Relaxed surfaces of MgAgSrNa (P4/nmm)

Miller indices refer to the conventional cell with roughly a = 4.5 Å, c = 12.2 Å. A slab's termination, or an adsorbate's site, needn't be the most stable one. Unless it was free, the lattice is the bulk crystal's, which may come from another functional.

A (001) slab with N added as an adsorbate (Ag4Mg4NNa4Sr4), relaxed in RPBE with the first 8 atoms held:
17
Lattice="4.6054 4.6054 0 -4.6054 4.6054 0 0 0 25.5496" pbc="T T F"
Na -1.151 3.454 6.54
Na 3.454 3.454 6.54
Na 1.151 1.151 8.395
Na 1.151 5.757 8.395
Sr -1.151 3.454 10.761
Sr 3.454 3.454 10.761
Ag 1.151 1.151 11.876
Ag 1.151 5.757 11.876
Mg -1.151 1.151 13.64
Mg -1.151 5.757 13.64
Mg -3.454 3.454 13.78
Mg 1.151 3.454 13.753
Ag -1.201 3.454 15.444
Ag -1.102 8.06 15.444
N 1.151 3.454 15.824
Sr 1.151 1.231 16.612
Sr 1.151 5.677 16.612
